Relaxed surfaces of FeN6MnAl4 (R3m)

Miller indices refer to the conventional cell with roughly a = 3.1 Å, c = 44.4 Å. A slab's termination, or an adsorbate's site, needn't be the most stable one. Unless it was free, the lattice is the bulk crystal's, which may come from another functional.

A (0001) slab (4 Al, 1 Fe, 1 Mn and 6 N atoms, net moment 2.2 μB), relaxed in PBEsol with the first 4 atoms held:
12
Lattice="3.0776 0 0 -1.5388 2.6653 0 0 0 27.2738" pbc="T T F"
N 0 1.777 11.977
Al 1.539 0.888 12.578
N 1.539 0.888 14.482
Al 0 1.777 15.085
N 0 0 7.108
Mn 1.539 0.888 7.564
N 1.539 0.888 9.495
Al 0 1.777 10.075
N 0 1.777 16.988
Al 1.539 0.888 17.625
N 1.539 0.888 19.602
Fe 0 1.777 19.969
